Relaxed structures from a DFT study of atomic O adsorbed on graphite(0001)

They can include metastable forms and reference structures, such as a clean host or a free molecule. Learned potentials proposed many of the starting structures, and made any amorphous part.

A slab (C150O), relaxed in r2SCAN+rVV10 with the first 100 atoms held:
151
Lattice="12.2736 0 0 -6.1368 10.6293 0 0 0 24" pbc="T T F"
C 0 0 5
C 2.455 0 5
C 4.909 0 5
C 7.364 0 5
C 9.819 0 5
C 0 1.417 5
C 2.455 1.417 5
C 4.909 1.417 5
C 7.364 1.417 5
C 9.819 1.417 5
C -1.227 2.126 5
C 1.227 2.126 5
C 3.682 2.126 5
C 6.137 2.126 5
C 8.591 2.126 5
C -1.227 3.543 5
C 1.227 3.543 5
C 3.682 3.543 5
C 6.137 3.543 5
C 8.591 3.543 5
C -2.455 4.252 5
C 0 4.252 5
C 2.455 4.252 5
C 4.909 4.252 5
C 7.364 4.252 5
C -2.455 5.669 5
C 0 5.669 5
C 2.455 5.669 5
C 4.909 5.669 5
C 7.364 5.669 5
C -3.682 6.378 5
C -1.227 6.378 5
C 1.227 6.378 5
C 3.682 6.378 5
C 6.137 6.378 5
C -3.682 7.795 5
C -1.227 7.795 5
C 1.227 7.795 5
C 3.682 7.795 5
C 6.137 7.795 5
C -4.909 8.503 5
C -2.455 8.503 5
C 0 8.503 5
C 2.455 8.503 5
C 4.909 8.503 5
C -4.909 9.921 5
C -2.455 9.921 5
C 0 9.921 5
C 2.455 9.921 5
C 4.909 9.921 5
C 0 0 8.342
C 2.455 0 8.342
C 4.909 0 8.342
C 7.364 0 8.342
C 9.819 0 8.342
C 1.227 0.709 8.342
C 3.682 0.709 8.342
C 6.137 0.709 8.342
C 8.591 0.709 8.342
C 11.046 0.709 8.342
C -1.227 2.126 8.342
C 1.227 2.126 8.342
C 3.682 2.126 8.342
C 6.137 2.126 8.342
C 8.591 2.126 8.342
C 0 2.834 8.342
C 2.455 2.834 8.342
C 4.909 2.834 8.342
C 7.364 2.834 8.342
C 9.819 2.834 8.342
C -2.455 4.252 8.342
C 0 4.252 8.342
C 2.455 4.252 8.342
C 4.909 4.252 8.342
C 7.364 4.252 8.342
C -1.227 4.96 8.342
C 1.227 4.96 8.342
C 3.682 4.96 8.342
C 6.137 4.96 8.342
C 8.591 4.96 8.342
C -3.682 6.378 8.342
C -1.227 6.378 8.342
C 1.227 6.378 8.342
C 3.682 6.378 8.342
C 6.137 6.378 8.342
C -2.455 7.086 8.342
C 0 7.086 8.342
C 2.455 7.086 8.342
C 4.909 7.086 8.342
C 7.364 7.086 8.342
C -4.909 8.503 8.342
C -2.455 8.503 8.342
C 0 8.503 8.342
C 2.455 8.503 8.342
C 4.909 8.503 8.342
C -3.682 9.212 8.342
C -1.227 9.212 8.342
C 1.227 9.212 8.342
C 3.682 9.212 8.342
C 6.137 9.212 8.342
C 0.021 1.307 11.704
C 9.842 1.308 11.704
C 1.246 2.018 11.721
C 8.616 2.018 11.721
C 11.068 2.016 11.691
C -1.205 3.435 11.681
C 1.248 3.434 11.688
C 3.696 3.437 11.719
C 6.167 3.437 11.719
C 8.616 3.435 11.687
C 0.019 4.145 11.673
C 2.47 4.145 11.675
C 4.931 4.145 11.71
C 7.393 4.145 11.674
C 9.843 4.145 11.673
C -2.433 5.559 11.665
C 0.023 5.559 11.665
C 2.476 5.56 11.66
C 4.931 5.553 11.675
C 7.388 5.56 11.659
C -1.205 6.272 11.674
C 1.25 6.266 11.659
C 3.703 6.266 11.666
C 6.16 6.266 11.665
C 8.612 6.266 11.659
C -3.667 7.68 11.674
C -1.205 7.68 11.709
C 1.256 7.68 11.675
C 3.707 7.681 11.674
C 6.157 7.68 11.673
C -2.441 8.388 11.718
C 0.03 8.388 11.718
C 2.479 8.391 11.688
C 4.931 8.39 11.681
C 7.384 8.39 11.688
C -4.89 9.807 11.721
C 2.48 9.807 11.721
C 4.932 9.809 11.691
C 3.705 10.518 11.704
C 6.158 10.518 11.704
C 2.478 1.317 11.798
C 7.386 1.317 11.798
C 3.674 2.04 11.828
C 6.189 2.041 11.828
C -2.462 9.785 11.828
C 0.052 9.785 11.827
C -3.659 10.508 11.798
C 1.248 10.508 11.797
C 4.932 1.352 12.09
C -1.205 10.473 12.091
O 4.932 0.598 13.327

A slab (C150O), relaxed in r2SCAN+rVV10 with the first 100 atoms held:
151
Lattice="12.2736 0 0 -6.1368 10.6293 0 0 0 24" pbc="T T F"
C 0 0 5
C 2.455 0 5
C 4.909 0 5
C 7.364 0 5
C 9.819 0 5
C 0 1.417 5
C 2.455 1.417 5
C 4.909 1.417 5
C 7.364 1.417 5
C 9.819 1.417 5
C -1.227 2.126 5
C 1.227 2.126 5
C 3.682 2.126 5
C 6.137 2.126 5
C 8.591 2.126 5
C -1.227 3.543 5
C 1.227 3.543 5
C 3.682 3.543 5
C 6.137 3.543 5
C 8.591 3.543 5
C -2.455 4.252 5
C 0 4.252 5
C 2.455 4.252 5
C 4.909 4.252 5
C 7.364 4.252 5
C -2.455 5.669 5
C 0 5.669 5
C 2.455 5.669 5
C 4.909 5.669 5
C 7.364 5.669 5
C -3.682 6.378 5
C -1.227 6.378 5
C 1.227 6.378 5
C 3.682 6.378 5
C 6.137 6.378 5
C -3.682 7.795 5
C -1.227 7.795 5
C 1.227 7.795 5
C 3.682 7.795 5
C 6.137 7.795 5
C -4.909 8.503 5
C -2.455 8.503 5
C 0 8.503 5
C 2.455 8.503 5
C 4.909 8.503 5
C -4.909 9.921 5
C -2.455 9.921 5
C 0 9.921 5
C 2.455 9.921 5
C 4.909 9.921 5
C 0 0 8.342
C 2.455 0 8.342
C 4.909 0 8.342
C 7.364 0 8.342
C 9.819 0 8.342
C 1.227 0.709 8.342
C 3.682 0.709 8.342
C 6.137 0.709 8.342
C 8.591 0.709 8.342
C 11.046 0.709 8.342
C -1.227 2.126 8.342
C 1.227 2.126 8.342
C 3.682 2.126 8.342
C 6.137 2.126 8.342
C 8.591 2.126 8.342
C 0 2.834 8.342
C 2.455 2.834 8.342
C 4.909 2.834 8.342
C 7.364 2.834 8.342
C 9.819 2.834 8.342
C -2.455 4.252 8.342
C 0 4.252 8.342
C 2.455 4.252 8.342
C 4.909 4.252 8.342
C 7.364 4.252 8.342
C -1.227 4.96 8.342
C 1.227 4.96 8.342
C 3.682 4.96 8.342
C 6.137 4.96 8.342
C 8.591 4.96 8.342
C -3.682 6.378 8.342
C -1.227 6.378 8.342
C 1.227 6.378 8.342
C 3.682 6.378 8.342
C 6.137 6.378 8.342
C -2.455 7.086 8.342
C 0 7.086 8.342
C 2.455 7.086 8.342
C 4.909 7.086 8.342
C 7.364 7.086 8.342
C -4.909 8.503 8.342
C -2.455 8.503 8.342
C 0 8.503 8.342
C 2.455 8.503 8.342
C 4.909 8.503 8.342
C -3.682 9.212 8.342
C -1.227 9.212 8.342
C 1.227 9.212 8.342
C 3.682 9.212 8.342
C 6.137 9.212 8.342
C 2.469 1.329 11.708
C 4.92 1.326 11.664
C 7.372 1.328 11.686
C 1.237 2.045 11.717
C 3.688 2.033 11.673
C 6.143 2.036 11.671
C 8.598 2.037 11.719
C -1.216 3.457 11.72
C 1.238 3.461 11.673
C 3.692 3.453 11.663
C 6.145 3.452 11.679
C 8.601 3.453 11.703
C 0.011 4.165 11.686
C 2.466 4.163 11.657
C 4.918 4.158 11.671
C 7.374 4.162 11.69
C 9.83 4.163 11.703
C -2.443 5.579 11.69
C 0.013 5.583 11.671
C 2.465 5.577 11.657
C 4.919 5.576 11.686
C 7.374 5.578 11.703
C -1.215 6.289 11.68
C 1.239 6.287 11.663
C 3.692 6.279 11.672
C 6.146 6.284 11.72
C 8.603 6.288 11.704
C -3.668 7.704 11.72
C -1.213 7.705 11.672
C 1.242 7.707 11.672
C 3.693 7.695 11.716
C -2.442 8.413 11.687
C 0.01 8.415 11.664
C 2.461 8.412 11.707
C -2.438 9.827 11.674
C 0.009 9.831 11.657
C 2.457 9.835 11.716
C -3.664 10.535 11.718
C -1.215 10.539 11.658
C 1.231 10.543 11.673
C 9.821 1.321 11.797
C 0.017 1.365 11.827
C 11.066 2.041 11.797
C 6.138 7.7 11.798
C 4.913 8.374 11.827
C 7.383 8.42 11.798
C -4.863 9.818 11.828
C 3.655 10.553 11.826
C 4.88 9.808 12.089
C -6.088 10.562 12.09
O 5.531 10.185 13.325

A slab (C150), relaxed in r2SCAN+rVV10 with the first 100 atoms held:
150
Lattice="12.2736 0 0 -6.1368 10.6293 0 0 0 24" pbc="T T F"
C 0 0 5
C 2.455 0 5
C 4.909 0 5
C 7.364 0 5
C 9.819 0 5
C 0 1.417 5
C 2.455 1.417 5
C 4.909 1.417 5
C 7.364 1.417 5
C 9.819 1.417 5
C -1.227 2.126 5
C 1.227 2.126 5
C 3.682 2.126 5
C 6.137 2.126 5
C 8.591 2.126 5
C -1.227 3.543 5
C 1.227 3.543 5
C 3.682 3.543 5
C 6.137 3.543 5
C 8.591 3.543 5
C -2.455 4.252 5
C 0 4.252 5
C 2.455 4.252 5
C 4.909 4.252 5
C 7.364 4.252 5
C -2.455 5.669 5
C 0 5.669 5
C 2.455 5.669 5
C 4.909 5.669 5
C 7.364 5.669 5
C -3.682 6.378 5
C -1.227 6.378 5
C 1.227 6.378 5
C 3.682 6.378 5
C 6.137 6.378 5
C -3.682 7.795 5
C -1.227 7.795 5
C 1.227 7.795 5
C 3.682 7.795 5
C 6.137 7.795 5
C -4.909 8.503 5
C -2.455 8.503 5
C 0 8.503 5
C 2.455 8.503 5
C 4.909 8.503 5
C -4.909 9.921 5
C -2.455 9.921 5
C 0 9.921 5
C 2.455 9.921 5
C 4.909 9.921 5
C 0 0 8.342
C 2.455 0 8.342
C 4.909 0 8.342
C 7.364 0 8.342
C 9.819 0 8.342
C 1.227 0.709 8.342
C 3.682 0.709 8.342
C 6.137 0.709 8.342
C 8.591 0.709 8.342
C 11.046 0.709 8.342
C -1.227 2.126 8.342
C 1.227 2.126 8.342
C 3.682 2.126 8.342
C 6.137 2.126 8.342
C 8.591 2.126 8.342
C 0 2.834 8.342
C 2.455 2.834 8.342
C 4.909 2.834 8.342
C 7.364 2.834 8.342
C 9.819 2.834 8.342
C -2.455 4.252 8.342
C 0 4.252 8.342
C 2.455 4.252 8.342
C 4.909 4.252 8.342
C 7.364 4.252 8.342
C -1.227 4.96 8.342
C 1.227 4.96 8.342
C 3.682 4.96 8.342
C 6.137 4.96 8.342
C 8.591 4.96 8.342
C -3.682 6.378 8.342
C -1.227 6.378 8.342
C 1.227 6.378 8.342
C 3.682 6.378 8.342
C 6.137 6.378 8.342
C -2.455 7.086 8.342
C 0 7.086 8.342
C 2.455 7.086 8.342
C 4.909 7.086 8.342
C 7.364 7.086 8.342
C -4.909 8.503 8.342
C -2.455 8.503 8.342
C 0 8.503 8.342
C 2.455 8.503 8.342
C 4.909 8.503 8.342
C -3.682 9.212 8.342
C -1.227 9.212 8.342
C 1.227 9.212 8.342
C 3.682 9.212 8.342
C 6.137 9.212 8.342
C -0.023 0.082 11.712
C 2.432 0.082 11.713
C 4.887 0.082 11.714
C 7.341 0.082 11.714
C 9.796 0.082 11.712
C -0.023 1.499 11.712
C 2.432 1.499 11.713
C 4.887 1.499 11.714
C 7.341 1.499 11.714
C 9.796 1.499 11.713
C -1.25 2.208 11.713
C 1.204 2.208 11.713
C 3.659 2.208 11.714
C 6.114 2.208 11.714
C 8.569 2.208 11.714
C -1.25 3.625 11.714
C 1.204 3.625 11.714
C 3.659 3.625 11.714
C 6.114 3.625 11.714
C 8.569 3.625 11.714
C -2.478 4.334 11.714
C -0.023 4.334 11.714
C 2.432 4.334 11.714
C 4.887 4.334 11.714
C 7.341 4.334 11.714
C -2.478 5.751 11.714
C -0.023 5.751 11.714
C 2.432 5.751 11.714
C 4.887 5.751 11.714
C 7.341 5.751 11.714
C -3.705 6.46 11.714
C -1.25 6.46 11.714
C 1.204 6.46 11.714
C 3.659 6.46 11.714
C 6.114 6.46 11.713
C -3.705 7.877 11.714
C -1.25 7.877 11.714
C 1.204 7.877 11.714
C 3.659 7.877 11.713
C 6.114 7.877 11.713
C -4.932 8.585 11.713
C -2.478 8.585 11.714
C -0.023 8.585 11.714
C 2.432 8.585 11.713
C 4.887 8.586 11.712
C -4.932 10.003 11.712
C -2.478 10.003 11.714
C -0.023 10.003 11.714
C 2.432 10.003 11.713
C 4.887 10.003 11.712
